Relaxed structures from a DFT study of AlH3Cl adsorbed on Mo(110)

They can include metastable forms and reference structures, such as a clean host or a free molecule. Learned potentials proposed many of the starting structures, and made any amorphous part.

A slab (AlClH3Mo64), relaxed in rev-vdW-DF2 with the first 32 atoms held:
69
Lattice="10.9074 0 0 -3.6358 10.2836 0 0 0 25" pbc="T T F"
Mo 0 0 6
Mo 2.727 0 6
Mo 5.454 0 6
Mo 8.181 0 6
Mo -0.909 2.571 6
Mo 1.818 2.571 6
Mo 4.545 2.571 6
Mo 7.272 2.571 6
Mo -1.818 5.142 6
Mo 0.909 5.142 6
Mo 3.636 5.142 6
Mo 6.363 5.142 6
Mo -2.727 7.713 6
Mo 0 7.713 6
Mo 2.727 7.713 6
Mo 5.454 7.713 6
Mo 0.909 1.285 8.226
Mo 3.636 1.285 8.226
Mo 6.363 1.285 8.226
Mo 9.089 1.285 8.226
Mo 0 3.856 8.226
Mo 2.727 3.856 8.226
Mo 5.454 3.856 8.226
Mo 8.181 3.856 8.226
Mo -0.909 6.427 8.226
Mo 1.818 6.427 8.226
Mo 4.545 6.427 8.226
Mo 7.272 6.427 8.226
Mo -1.818 8.998 8.226
Mo 0.909 8.998 8.226
Mo 3.636 8.998 8.226
Mo 6.363 8.998 8.226
Mo 5.456 0.004 10.445
Mo 7.288 2.586 10.447
Mo 3.632 5.148 10.448
Mo -0.011 7.688 10.437
Mo 0.004 0 10.454
Mo -0.904 2.569 10.457
Mo 1.824 2.569 10.457
Mo 4.544 2.574 10.489
Mo -1.81 5.145 10.466
Mo 0.912 5.138 10.456
Mo 6.354 5.142 10.471
Mo 2.732 7.714 10.457
Mo 5.444 7.723 10.463
Mo 8.174 7.716 10.469
Mo -0.901 10.282 10.484
Mo 4.556 10.276 10.463
Mo 0.893 1.285 12.622
Mo 6.504 1.333 12.603
Mo 9.153 1.256 12.609
Mo 8.202 3.836 12.613
Mo -0.016 3.85 12.608
Mo 2.72 3.896 12.622
Mo 5.421 3.909 12.613
Mo -0.921 6.398 12.579
Mo 1.83 6.394 12.597
Mo 4.54 6.443 12.612
Mo 7.263 6.429 12.6
Mo 0.886 8.873 12.602
Mo -1.852 9.001 12.609
Mo 6.377 9 12.625
Mo 3.48 1.436 12.724
Mo 3.696 8.987 12.685
H 4.952 0.375 13.085
H 6.705 2.98 13.723
H 0.41 8.981 14.364
Al 1.879 10.062 14.719
Cl 3.99 1.317 15.423

A slab (AlClH3Mo64), relaxed in rev-vdW-DF2 with the first 32 atoms held:
69
Lattice="10.9074 0 0 -3.6358 10.2836 0 0 0 25" pbc="T T F"
Mo 0 0 6
Mo 2.727 0 6
Mo 5.454 0 6
Mo 8.181 0 6
Mo -0.909 2.571 6
Mo 1.818 2.571 6
Mo 4.545 2.571 6
Mo 7.272 2.571 6
Mo -1.818 5.142 6
Mo 0.909 5.142 6
Mo 3.636 5.142 6
Mo 6.363 5.142 6
Mo -2.727 7.713 6
Mo 0 7.713 6
Mo 2.727 7.713 6
Mo 5.454 7.713 6
Mo 0.909 1.285 8.226
Mo 3.636 1.285 8.226
Mo 6.363 1.285 8.226
Mo 9.089 1.285 8.226
Mo 0 3.856 8.226
Mo 2.727 3.856 8.226
Mo 5.454 3.856 8.226
Mo 8.181 3.856 8.226
Mo -0.909 6.427 8.226
Mo 1.818 6.427 8.226
Mo 4.545 6.427 8.226
Mo 7.272 6.427 8.226
Mo -1.818 8.998 8.226
Mo 0.909 8.998 8.226
Mo 3.636 8.998 8.226
Mo 6.363 8.998 8.226
Mo 4.566 2.604 10.433
Mo 8.157 7.682 10.433
Mo -0.906 10.282 10.444
Mo 5.449 0.009 10.467
Mo 8.18 0 10.457
Mo -0.891 2.558 10.473
Mo 1.824 2.563 10.473
Mo 7.281 2.567 10.467
Mo -1.811 5.134 10.467
Mo 0.908 5.142 10.457
Mo 3.628 5.148 10.466
Mo 6.363 5.142 10.471
Mo -0.009 7.714 10.467
Mo 2.708 7.726 10.475
Mo 5.445 7.718 10.466
Mo -3.626 10.28 10.473
Mo 6.401 1.291 12.597
Mo 9.095 1.274 12.607
Mo 3.679 1.351 12.572
Mo 0.012 3.855 12.607
Mo 2.722 3.901 12.6
Mo 5.464 3.872 12.588
Mo 8.179 3.857 12.601
Mo -0.901 6.39 12.597
Mo 1.809 6.426 12.616
Mo 4.541 6.43 12.6
Mo 7.261 6.412 12.588
Mo -1.865 8.936 12.572
Mo 3.634 9.007 12.616
Mo 6.318 8.988 12.6
Mo 0.872 1.312 12.728
Mo 0.95 8.969 12.726
H 3.824 1.403 14.407
H -1.865 8.782 14.407
H 0.668 9.17 14.61
Al -0.803 10.209 14.558
Cl 1.138 1.124 15.436

A slab (AlClH3Mo64), relaxed in rev-vdW-DF2 with the first 32 atoms held:
69
Lattice="10.9074 0 0 -3.6358 10.2836 0 0 0 25" pbc="T T F"
Mo 0 0 6
Mo 2.727 0 6
Mo 5.454 0 6
Mo 8.181 0 6
Mo -0.909 2.571 6
Mo 1.818 2.571 6
Mo 4.545 2.571 6
Mo 7.272 2.571 6
Mo -1.818 5.142 6
Mo 0.909 5.142 6
Mo 3.636 5.142 6
Mo 6.363 5.142 6
Mo -2.727 7.713 6
Mo 0 7.713 6
Mo 2.727 7.713 6
Mo 5.454 7.713 6
Mo 0.909 1.285 8.226
Mo 3.636 1.285 8.226
Mo 6.363 1.285 8.226
Mo 9.089 1.285 8.226
Mo 0 3.856 8.226
Mo 2.727 3.856 8.226
Mo 5.454 3.856 8.226
Mo 8.181 3.856 8.226
Mo -0.909 6.427 8.226
Mo 1.818 6.427 8.226
Mo 4.545 6.427 8.226
Mo 7.272 6.427 8.226
Mo -1.818 8.998 8.226
Mo 0.909 8.998 8.226
Mo 3.636 8.998 8.226
Mo 6.363 8.998 8.226
Mo 0.006 0.014 10.44
Mo 1.821 2.568 10.449
Mo 3.627 5.127 10.432
Mo 5.459 7.712 10.439
Mo 8.169 0.015 10.483
Mo 4.548 2.563 10.468
Mo 7.272 2.57 10.477
Mo 9.984 2.582 10.48
Mo 0.904 5.144 10.463
Mo 6.371 5.134 10.459
Mo 9.081 5.162 10.453
Mo -2.722 7.71 10.462
Mo -0.005 7.711 10.459
Mo 2.725 7.714 10.464
Mo -0.905 10.28 10.461
Mo 1.81 10.273 10.458
Mo 0.926 1.283 12.609
Mo 3.614 1.312 12.612
Mo 9.142 1.261 12.648
Mo 0.011 3.868 12.588
Mo 2.717 3.862 12.596
Mo 5.395 3.9 12.616
Mo 8.13 3.889 12.637
Mo -0.904 6.431 12.606
Mo 1.815 6.437 12.612
Mo 4.528 6.405 12.586
Mo 3.663 8.939 12.648
Mo -1.772 8.972 12.608
Mo 0.904 9.008 12.623
Mo 6.391 9.019 12.622
Mo 6.321 1.32 12.663
Mo 7.262 6.419 12.663
H 10.438 0.337 13.75
H 2.345 9.886 13.713
Cl 7.823 2.221 14.546
Al 5.477 7.661 14.69
H 5.437 7.723 16.283

A slab (AlClH3Mo64), relaxed in rev-vdW-DF2 with the first 32 atoms held:
69
Lattice="10.9074 0 0 -3.6358 10.2836 0 0 0 25" pbc="T T F"
Mo 0 0 6
Mo 2.727 0 6
Mo 5.454 0 6
Mo 8.181 0 6
Mo -0.909 2.571 6
Mo 1.818 2.571 6
Mo 4.545 2.571 6
Mo 7.272 2.571 6
Mo -1.818 5.142 6
Mo 0.909 5.142 6
Mo 3.636 5.142 6
Mo 6.363 5.142 6
Mo -2.727 7.713 6
Mo 0 7.713 6
Mo 2.727 7.713 6
Mo 5.454 7.713 6
Mo 0.909 1.285 8.226
Mo 3.636 1.285 8.226
Mo 6.363 1.285 8.226
Mo 9.089 1.285 8.226
Mo 0 3.856 8.226
Mo 2.727 3.856 8.226
Mo 5.454 3.856 8.226
Mo 8.181 3.856 8.226
Mo -0.909 6.427 8.226
Mo 1.818 6.427 8.226
Mo 4.545 6.427 8.226
Mo 7.272 6.427 8.226
Mo -1.818 8.998 8.226
Mo 0.909 8.998 8.226
Mo 3.636 8.998 8.226
Mo 6.363 8.998 8.226
Mo 5.452 0.002 10.448
Mo 1.808 2.578 10.441
Mo 5.464 7.706 10.442
Mo 0.001 0.001 10.458
Mo 8.174 0.007 10.476
Mo 4.558 2.58 10.459
Mo 7.274 2.574 10.459
Mo 9.996 2.568 10.467
Mo -1.817 5.141 10.474
Mo 0.911 5.145 10.467
Mo 3.635 5.141 10.458
Mo 6.363 5.143 10.467
Mo -2.728 7.712 10.467
Mo -0.002 7.709 10.459
Mo 2.718 7.717 10.476
Mo -0.913 10.268 10.458
Mo 3.541 1.352 12.54
Mo 0.897 1.296 12.622
Mo 9.101 1.284 12.605
Mo 0.007 3.851 12.598
Mo 2.713 3.865 12.622
Mo 5.441 3.865 12.6
Mo 8.18 3.85 12.604
Mo -0.903 6.43 12.604
Mo 1.823 6.416 12.605
Mo 4.551 6.418 12.612
Mo 7.268 6.43 12.595
Mo 3.747 8.919 12.57
Mo -1.831 9.008 12.6
Mo 6.374 8.995 12.612
Mo 6.36 1.309 12.732
Mo 0.886 8.993 12.732
H 2.471 9.822 13.632
H 6.285 1.474 14.557
H 0.703 9.009 14.555
Al 4.737 0.507 14.793
Cl 4.474 0.696 16.875
